Relaxed surfaces of Zr3NB4 (P-6m2)

Miller indices refer to the conventional cell with roughly a = 3.2 Å, c = 19.7 Å. A slab's termination, or an adsorbate's site, needn't be the most stable one. Unless it was free, the lattice is the bulk crystal's, which may come from another functional.

A (0001) slab (16 B, 4 N and 12 Zr atoms), relaxed in r2SCAN:
32
Lattice="3.173 0 0 0 5.4958 0 0 0 34.6892" pbc="T T F"
Zr 1.587 0.756 7.802
N 0 1.752 8.806
N 1.587 4.665 8.948
Zr 1.587 2.791 10.184
Zr 0 5.486 10.326
B 1.587 0.939 12.003
B 0 1.851 12.028
B 0 3.666 11.994
B 1.587 4.583 12.052
Zr 0 0.012 13.801
Zr 1.587 2.756 13.794
B 1.587 0.927 15.572
B 0 1.843 15.575
B 0 3.674 15.569
B 1.587 4.59 15.576
Zr 0 0.01 17.344
Zr 1.587 2.758 17.345
B 1.587 0.926 19.12
B 0 1.842 19.113
B 0 3.675 19.118
B 1.587 4.591 19.114
Zr 0 0.008 20.896
Zr 1.587 2.76 20.888
B 0 1.835 22.637
B 1.587 0.918 22.695
B 0 3.687 22.686
B 1.587 4.599 22.661
Zr 1.587 2.738 24.363
Zr 0 0.043 24.506
N 0 1.917 25.741
N 1.587 4.5 25.884
Zr 0 3.504 26.887

A (0001) slab (8 B, 2 N and 6 Zr atoms), relaxed in r2SCAN with the first 8 atoms held:
16
Lattice="3.173 0 0 -1.5865 2.7479 0 0 0 32.9331" pbc="T T F"
Zr 1.587 0.916 12.038
N 0 1.832 13.404
Zr 0 0 14.79
B 1.587 0.916 16.539
B 0 1.832 16.575
Zr 0 0 18.331
B 1.587 0.916 20.107
B 0 1.832 20.11
B 0 1.832 7.612
B 1.587 0.916 7.677
Zr 0 0 9.304
N 0 1.832 10.684
Zr 0 0 21.887
B 1.587 0.916 23.663
B 0 1.832 23.664
Zr 0 0 25.355

A (10-16) slab (40 B, 10 N and 30 Zr atoms), relaxed in r2SCAN with the first 27 atoms held:
80
Lattice="3.173 0 0 0 25.6808 0 0 0 24.7506" pbc="T T F"
Zr 0 13.799 10.482
B 1.587 6.775 10.574
Zr 1.587 18.278 10.649
B 0 11.261 10.747
B 1.587 15.761 10.93
Zr 0 20.976 11.714
B 0 1.127 11.818
N 1.587 22.612 11.889
B 1.587 5.601 11.98
B 0 10.083 12.149
Zr 0 24.263 12.076
Zr 1.587 3.061 12.243
N 0 18.752 12.241
B 1.587 14.557 12.312
Zr 0 7.548 12.416
B 1.587 0.511 12.497
Zr 1.587 12.034 12.589
B 0 5.01 12.68
Zr 0 16.513 12.755
B 1.587 9.497 12.854
B 0 13.996 13.037
Zr 1.587 19.212 13.82
B 1.587 25.043 13.925
N 0 20.848 13.996
B 0 3.837 14.087
Zr 1.587 22.499 14.183
B 1.587 8.318 14.256
N 1.587 0.412 7.607
B 0 4.705 7.712
Zr 0 24.555 7.694
Zr 0 2.085 7.939
B 1.587 9.218 7.925
Zr 1.587 6.589 8.042
B 0 13.716 8.059
N 0 22.32 8.077
B 1.587 4.074 8.189
Zr 0 11.086 8.206
B 1.587 18.188 8.201
B 0 8.589 8.415
Zr 1.587 15.595 8.367
B 1.587 13.082 8.549
Zr 0 20.165 8.503
B 0 17.597 8.717
Zr 1.587 22.7 9.56
B 1.587 2.902 9.707
N 0 24.409 9.811
B 0 7.361 9.858
Zr 1.587 0.377 10.004
B 1.587 11.849 10.025
N 1.587 20.498 10.065
Zr 0 4.818 10.167
B 0 16.331 10.174
B 0 2.289 10.38
Zr 1.587 9.308 10.351
Zr 0 1.294 14.308
B 0 12.799 14.422
N 1.587 16.981 14.362
Zr 1.587 5.79 14.48
B 0 24.416 14.616
Zr 0 10.287 14.669
B 1.587 3.243 14.799
Zr 1.587 14.762 14.859
B 0 7.734 14.972
B 1.587 12.238 15.14
Zr 0 17.355 15.884
B 0 23.194 16.125
N 1.587 18.975 16.23
Zr 0 20.624 16.232
B 1.587 2.007 16.254
B 0 6.503 16.411
N 0 15.207 16.399
Zr 1.587 25.173 16.448
Zr 0 4.005 16.618
B 1.587 11.031 16.632
B 1.587 22.515 16.573
B 0 1.364 16.736
Zr 1.587 8.503 16.793
B 1.587 5.873 16.903
Zr 0 13.083 16.855
B 0 10.369 17.098

A (10-15) slab (40 B, 10 N and 30 Zr atoms), relaxed in r2SCAN with the first 26 atoms held:
80
Lattice="3.173 0 0 1.5865 24.0092 0 0 0 25.8286" pbc="T T F"
N 1.587 16.743 10.879
Zr 3.173 18.404 10.921
B 1.587 0.851 10.959
B 1.587 20.362 11.171
N 3.173 12.929 11.568
B 1.587 8.756 12.007
B 3.173 4.285 12.238
Zr 3.173 10.744 12.277
Zr 1.587 6.268 12.504
B 3.173 23.815 12.463
Zr 3.173 1.783 12.726
B 1.587 19.344 12.693
B 3.173 8.261 12.779
Zr 3.173 21.308 12.947
B 1.587 3.763 12.991
Zr 1.587 13.526 13.101
N 3.173 15.171 13.132
Zr 1.587 16.831 13.174
B 1.587 23.288 13.212
B 3.173 18.79 13.424
N 1.587 11.357 13.822
B 3.173 7.184 14.26
B 1.587 2.712 14.491
Zr 1.587 9.172 14.531
B 1.587 22.242 14.716
Zr 3.173 4.695 14.758
B 1.587 11.978 7.622
Zr 3.173 13.874 7.788
B 3.173 7.547 7.865
Zr 1.587 9.45 8
B 1.587 3.063 8.104
Zr 3.173 4.94 8.216
B 3.173 11.455 8.215
B 1.587 22.564 8.299
B 1.587 6.961 8.394
Zr 1.587 0.452 8.455
N 3.173 18.336 8.54
B 3.173 2.473 8.649
Zr 1.587 16.816 8.649
Zr 1.587 20.002 8.748
B 3.173 21.982 8.835
N 1.587 14.514 9.244
B 3.173 10.337 9.734
B 1.587 5.865 9.955
Zr 1.587 12.334 10.053
B 3.173 1.377 10.195
Zr 3.173 7.849 10.283
B 3.173 20.93 10.443
Zr 1.587 3.355 10.513
B 1.587 9.836 10.498
B 3.173 5.338 10.704
Zr 1.587 22.877 10.731
Zr 3.173 15.068 10.792
Zr 1.587 0.21 14.936
B 3.173 17.766 14.975
B 1.587 6.678 15.061
Zr 1.587 19.727 15.158
B 3.173 2.178 15.253
Zr 3.173 11.948 15.345
N 1.587 13.592 15.449
Zr 3.173 15.253 15.387
B 3.173 21.71 15.476
B 1.587 17.207 15.698
N 3.173 9.713 16.088
B 1.587 5.521 16.56
B 3.173 1.073 16.789
Zr 1.587 3.083 17.023
B 3.173 20.61 17.03
B 3.173 4.944 17.143
Zr 3.173 7.637 17.058
Zr 1.587 22.619 17.224
B 1.587 0.488 17.341
B 1.587 16.138 17.276
Zr 1.587 10.374 17.532
Zr 3.173 18.129 17.459
Zr 1.587 13.621 17.64
B 1.587 20.009 17.571
N 3.173 11.967 17.751
B 3.173 15.51 17.778
N 1.587 8.418 18.159

A (10-14) slab (40 B, 10 N and 30 Zr atoms), relaxed in r2SCAN with the first 30 atoms held:
80
Lattice="3.173 0 0 0 22.5495 0 0 0 27.609" pbc="T T F"
B 1.587 20.707 11.924
Zr 0 0.138 11.98
B 1.587 2.134 12.045
B 1.587 10.104 12.299
Zr 0 12.109 12.369
Zr 1.587 18.256 12.653
B 0 20.229 12.706
N 0 16.599 12.777
Zr 1.587 14.959 12.911
B 0 5.678 12.975
Zr 1.587 7.678 13.042
B 0 9.689 13.116
B 1.587 1.244 13.647
Zr 0 3.238 13.711
B 1.587 5.235 13.776
N 1.587 12.873 13.844
B 0 19.368 14.323
B 0 0.795 14.445
Zr 1.587 21.348 14.379
B 0 8.765 14.698
Zr 1.587 10.77 14.768
Zr 0 16.916 15.053
B 1.587 18.89 15.105
N 1.587 15.26 15.177
Zr 0 13.62 15.31
B 1.587 4.339 15.374
Zr 0 6.339 15.442
B 1.587 8.35 15.515
B 0 22.454 16.046
Zr 1.587 1.899 16.11
B 1.587 12.782 7.629
Zr 0 14.608 7.664
Zr 1.587 10.323 8.249
B 0 8.449 8.308
B 0 12.329 8.291
Zr 0 5.908 8.909
B 1.587 7.927 8.91
B 1.587 4.039 8.984
N 1.587 15.516 8.95
Zr 1.587 1.49 9.583
B 0 3.509 9.588
B 0 22.123 9.608
B 0 11.408 9.886
Zr 1.587 13.442 10.025
B 1.587 21.608 10.213
Zr 0 16.375 10.35
N 1.587 18.01 10.34
Zr 0 19.621 10.344
B 1.587 7.007 10.553
Zr 0 9.011 10.685
B 1.587 10.997 10.698
B 0 2.58 11.231
B 0 6.557 11.349
Zr 1.587 4.574 11.352
N 0 14.234 11.447
B 0 3.887 16.191
N 0 11.486 16.272
B 1.587 18.041 16.749
Zr 0 20.005 16.736
B 1.587 22.005 16.856
B 1.587 7.354 17.148
Zr 0 9.384 17.289
Zr 1.587 15.598 17.399
B 0 17.569 17.525
N 0 13.957 17.624
Zr 1.587 12.291 17.721
B 0 2.947 17.846
B 0 6.824 17.782
Zr 1.587 4.969 17.857
Zr 0 0.536 18.517
B 1.587 2.42 18.459
B 1.587 21.073 18.51
N 1.587 10.187 18.728
B 0 20.534 19.107
B 0 16.676 19.188
Zr 1.587 18.659 19.184
B 1.587 16.116 19.749
Zr 0 14.238 19.809
Zr 0 11.086 19.971
N 1.587 12.636 20.107

A (10-13) slab (40 B, 10 N and 30 Zr atoms), relaxed in r2SCAN with the first 35 atoms held:
80
Lattice="3.173 0 0 1.5865 21.3453 0 0 0 29.2593" pbc="T T F"
B 3.173 4.613 12.202
Zr 1.587 2.622 12.361
B 1.587 12.24 12.417
B 3.173 0.648 12.528
Zr 3.173 10.234 12.569
B 1.587 8.239 12.727
N 3.173 15.486 12.782
B 1.587 0.261 13.359
Zr 1.587 19.639 13.529
B 3.173 7.889 13.574
Zr 1.587 5.897 13.733
N 3.173 18.007 13.838
B 3.173 3.909 13.893
Zr 3.173 13.5 13.937
B 1.587 11.5 14.093
Zr 1.587 16.393 14.155
B 1.587 3.552 14.737
Zr 3.173 1.56 14.896
B 3.173 11.179 14.951
Zr 1.587 9.172 15.104
B 3.173 20.932 15.063
B 3.173 7.178 15.262
N 1.587 14.425 15.317
B 1.587 20.545 15.894
B 1.587 6.827 16.108
Zr 3.173 18.578 16.063
Zr 3.173 4.836 16.267
B 1.587 2.847 16.428
N 1.587 16.946 16.373
Zr 1.587 12.439 16.472
B 3.173 10.438 16.627
Zr 3.173 15.332 16.69
B 3.173 2.49 17.272
Zr 1.587 0.499 17.431
B 1.587 10.118 17.486
Zr 3.173 12.29 7.577
B 1.587 10.472 7.786
B 3.173 10.026 8.443
Zr 1.587 8.015 8.659
B 3.173 6.164 8.937
B 1.587 13.575 9.048
Zr 3.173 15.51 8.979
B 1.587 5.701 9.596
Zr 3.173 3.697 9.831
B 3.173 13.246 9.882
B 1.587 1.793 10.071
Zr 1.587 11.289 10.083
N 1.587 16.51 10.149
B 3.173 9.279 10.173
B 3.173 1.351 10.727
B 1.587 8.924 11.014
Zr 3.173 20.74 11.078
Zr 3.173 6.959 11.233
B 1.587 4.966 11.342
N 1.587 19.145 11.261
Zr 1.587 14.538 11.413
Zr 3.173 17.523 11.458
B 3.173 12.552 11.586
Zr 3.173 8.025 17.65
B 1.587 19.896 17.628
B 1.587 6.044 17.846
N 3.173 13.379 17.876
B 3.173 5.611 18.541
B 3.173 19.516 18.452
Zr 1.587 17.547 18.55
Zr 1.587 3.754 18.809
B 3.173 1.763 19.046
N 3.173 15.964 18.964
Zr 3.173 11.478 19.112
B 1.587 9.35 19.244
Zr 1.587 14.345 19.246
B 1.587 1.297 19.708
B 3.173 9.16 19.687
Zr 1.587 20.789 19.99
B 3.173 18.828 20.204
N 1.587 12.38 20.466
B 1.587 18.343 20.824
Zr 3.173 16.497 21.111
Zr 3.173 13.399 21.625
N 1.587 14.946 21.591

A (10-12) slab (32 B, 8 N and 24 Zr atoms), relaxed in r2SCAN with the first 32 atoms held:
64
Lattice="3.173 0 0 0 20.4418 0 0 0 28.6395" pbc="T T F"
B 0 2.366 11.763
B 1.587 6.051 11.841
N 0 16.663 11.95
B 1.587 13.397 11.989
Zr 1.587 0.435 12.175
Zr 0 11.425 12.389
B 0 5.802 12.722
N 0 19.296 12.684
B 1.587 9.465 12.793
Zr 1.587 3.846 13.127
Zr 1.587 17.733 13.199
Zr 0 14.835 13.341
B 0 1.908 13.537
B 0 9.222 13.677
B 1.587 12.87 13.744
Zr 1.587 7.266 14.082
B 1.587 1.627 14.41
B 0 5.313 14.487
B 0 12.658 14.636
N 1.587 15.924 14.596
Zr 0 20.138 14.822
Zr 1.587 10.686 15.036
N 1.587 18.557 15.331
B 1.587 5.063 15.369
B 0 8.726 15.44
Zr 0 3.107 15.774
Zr 0 16.994 15.846
Zr 1.587 14.097 15.988
B 1.587 1.169 16.184
B 1.587 8.483 16.323
B 0 12.131 16.391
Zr 0 6.527 16.728
B 1.587 10.82 7.839
B 0 10.698 8.309
Zr 1.587 8.638 8.806
B 0 6.856 9.324
Zr 1.587 12.175 9.779
B 1.587 6.51 10.027
B 0 10.198 10.129
Zr 0 4.561 10.499
Zr 1.587 15.575 10.865
B 1.587 2.713 10.998
B 1.587 9.955 11.008
B 0 13.629 11.122
Zr 0 8.011 11.472
B 0 0.916 17.064
B 1.587 4.591 17.217
B 1.587 11.927 17.29
N 0 15.191 17.262
Zr 1.587 19.424 17.415
Zr 0 9.935 17.627
B 0 4.222 17.924
N 0 17.895 18.014
Zr 1.587 2.373 18.417
Zr 1.587 16.316 18.498
Zr 0 13.423 18.734
B 0 0.464 18.908
B 1.587 11.339 19.114
B 1.587 0.048 19.577
B 0 11.206 19.583
N 1.587 14.513 19.952
Zr 0 18.681 20.077
N 1.587 17.203 20.749
Zr 0 15.669 20.969
